Relaxed structures from a DFT study of an O dangling bond (backed by one Ge) near the interface of GeO2 on Ge(001)

They can include metastable forms and reference structures, such as a clean host or a free molecule. Learned potentials proposed many of the starting structures, and made any amorphous part.

A reaction's end (Ge124H8O63), relaxed in HSE06:
195
Lattice="11.3532 0 0 0 11.3532 0 0.4811 -0.3806 28.5721" pbc="T T T"
H 4.337 9.301 0.079
O 5.004 4.863 0.161
O 5.808 0.558 0.577
O 8.583 8.243 0.824
O 3.163 2.834 0.862
H 11.163 5.432 1.035
Ge 7.209 1.357 1.329
Ge 2.032 7.429 1.296
Ge 9.769 9.48 1.334
Ge 1.973 1.655 1.461
Ge 4.279 4.034 1.542
Ge 10.192 4.366 1.545
Ge 3.859 9.169 1.508
Ge 7.457 7.119 1.671
Ge 0.197 8.393 2.668
Ge 3.049 11.179 2.726
Ge 8.604 11.189 2.67
Ge 0.181 2.75 2.771
Ge 5.914 2.781 2.843
Ge 2.94 5.638 2.768
Ge 5.736 8.354 2.873
Ge 8.743 5.597 3.037
Ge 10.071 1.263 4.102
Ge 4.488 1.254 4.173
Ge 1.55 4.197 4.209
Ge 1.521 9.875 4.161
Ge 7.186 9.859 4.186
Ge 7.261 4.165 4.324
Ge 4.396 6.909 4.291
Ge 10.219 7.046 4.278
Ge 3.022 2.725 5.543
Ge 8.71 2.688 5.611
Ge 2.961 8.423 5.59
Ge 8.678 8.457 5.578
Ge 0.111 11.252 5.6
Ge 5.814 5.542 5.72
Ge 0.2 5.583 5.698
Ge 5.854 11.255 5.672
Ge 1.57 1.331 6.973
Ge 10.102 4.137 7.04
Ge 7.273 7.024 7.015
Ge 4.401 9.82 7.027
Ge 7.288 1.309 7.067
Ge 4.396 4.1 7.075
Ge 1.608 7.005 7.083
Ge 10.066 9.845 7.054
Ge 2.977 -0.092 8.401
Ge 0.183 2.73 8.444
Ge 8.67 5.582 8.416
Ge 5.843 8.416 8.445
Ge 8.678 -0.101 8.502
Ge 5.848 2.711 8.47
Ge 3.011 5.562 8.489
Ge 0.144 8.41 8.455
Ge 7.263 4.178 9.843
Ge 1.588 9.835 9.835
Ge 4.392 1.297 9.851
Ge 10.128 1.32 9.886
Ge 1.578 4.138 9.896
Ge 4.451 6.987 9.883
Ge 10.073 6.979 9.866
Ge 7.238 9.829 9.899
Ge 8.704 2.79 11.245
Ge 0.196 -0.126 11.276
Ge 5.773 -0.117 11.284
Ge 3.017 2.718 11.305
Ge 5.848 5.55 11.296
Ge 11.493 5.565 11.281
Ge 3.02 8.438 11.256
Ge 8.662 8.395 11.3
Ge 7.201 1.395 12.568
Ge 1.589 7.008 12.631
Ge 1.626 1.254 12.717
Ge 4.422 4.154 12.735
Ge 10.102 4.16 12.741
Ge 7.234 6.972 12.723
Ge 10.129 9.812 12.682
Ge 4.381 9.833 12.768
Ge 8.625 -0.031 13.881
Ge 5.851 2.72 14.136
Ge 11.569 2.684 14.077
Ge 2.964 5.605 14.08
Ge 5.78 8.367 14.144
Ge 11.587 8.387 14.116
Ge 8.678 5.603 14.151
Ge 2.99 -0.119 14.27
Ge 7.314 9.864 15.304
Ge 10.061 1.25 15.365
Ge 1.626 4.117 15.483
Ge 10.183 6.965 15.545
Ge 4.52 1.263 15.642
Ge 7.259 4.166 15.552
Ge 4.272 7.021 15.614
Ge 1.555 9.771 15.72
Ge 9.173 8.946 16.552
Ge 10.89 10.768 16.713
Ge 8.944 2.886 16.775
Ge 6.025 -0.225 16.894
Ge 3.334 3.032 16.903
Ge 11.35 5.265 16.876
Ge 5.64 5.454 16.868
O 10.093 4.102 17.294
Ge 2.951 8.398 17.274
O 4.496 4.244 17.491
H 6.914 0.626 17.799
H 0.592 5.641 18.212
O 6.391 6.412 18.163
O 8.427 8.81 18.162
O 10.818 0.137 18.343
O 8.457 2.166 18.319
O 2.538 2.463 18.375
Ge 4.705 9.719 18.38
O 2.097 7.426 18.563
O 10.686 7.483 19.334
O 3.972 11.065 19.259
O 6.754 3.904 19.568
O 5.521 8.719 19.601
Ge 6.367 7.202 19.722
Ge 9.206 8.383 19.656
O 1.107 9.712 19.669
Ge 8.254 3.017 19.818
Ge 0.966 7.981 19.788
Ge 11.088 10.771 19.898
Ge 2.622 2.953 20.044
O 9.646 3.988 20.178
O 3.864 4.149 20.269
O 1.129 3.738 20.445
O 7.965 7.451 20.423
O 9.726 9.831 20.492
Ge 5.513 4.403 20.711
Ge 3.988 0.223 20.911
O 5.642 6.128 20.909
O 11.534 0.683 20.968
O 2.894 1.563 21.052
O 8.041 1.908 21.144
O 5.609 0.699 21.338
Ge 10.975 3.876 21.296
O 1.243 7.563 21.458
O 3.524 10.233 21.905
Ge 6.584 1.913 22.105
O 10.925 5.394 22.102
O 5.889 3.517 22.168
Ge 11.267 1.071 22.644
O 10.708 2.713 22.557
O 5.695 8.412 22.588
Ge 0.439 6.718 22.772
Ge 4.438 9.498 23.185
O 10.105 -0.039 23.256
O 3.4 2.873 23.641
O 10.459 7.534 23.606
O 1.311 0.988 23.683
O 6.985 1.53 23.739
O 7.715 6.425 23.706
Ge 6.13 7.181 23.775
O 1.725 6.268 23.866
O 4.689 6.157 23.971
H 4.029 3.419 24.122
O 3.252 8.625 24.116
O 5.059 10.817 24.145
Ge 3.198 6.937 24.547
Ge 6.582 0.106 24.648
Ge 2.106 2.236 24.606
Ge 9.248 6.718 24.602
O 7.948 10.378 24.625
Ge 9.553 -0.281 24.899
O 0.968 3.517 24.904
O 10.044 5.249 25.121
O 6.054 8.23 25.18
H 5.385 4.132 25.616
O 10.475 9.785 25.605
H 9.541 0.988 25.726
H 5.539 3.417 25.76
O 2.805 1.522 26.035
Ge 11.233 4.306 25.991
O 8.74 7.623 26.021
O 6.423 0.67 26.294
O 3.08 6.699 26.275
Ge 7.108 8.011 26.534
O 1.697 10.215 26.491
O 10.371 3.02 26.814
Ge 11.54 9.458 26.915
O 0.485 7.749 26.952
Ge 2.667 0.161 27.095
O 0.853 5.115 27.205
O 6.416 6.608 27.293
Ge 1.747 6.622 27.43
O 6.905 9.453 27.496
O 4.207 10.78 27.469
Ge 5.944 10.933 27.558
O 8.105 4.334 27.701
Ge 9.359 3.224 28.236
O 10.836 9.919 28.449
O 1.801 0.659 28.524
Ge 6.951 5.419 28.459
O 8.627 1.654 28.563
